Relaxed crystal structures

Rh3Bi2S2 (I213), relaxed in r2SCAN:
{"group": "I2_13", "cell": {"a": 8.261}, "sites": [["Rh", "12b", 0.2418, 0, 0.25], ["Bi", "8a", 0.0037, 0.0037, 0.0037], ["S", "8a", 0.2755, 0.2755, 0.2755]]}

Ni2BiS (P4/nmm), relaxed in r2SCAN:
{"group": "P4/nmm", "origin": 2, "cell": {"a": 5.858, "c": 4.003}, "sites": [["Ni", "4d", 0, 0, 0], ["Bi", "2b", 0.75, 0.25, 0.5], ["S", "2c", 0.25, 0.25, 0.1614]]}
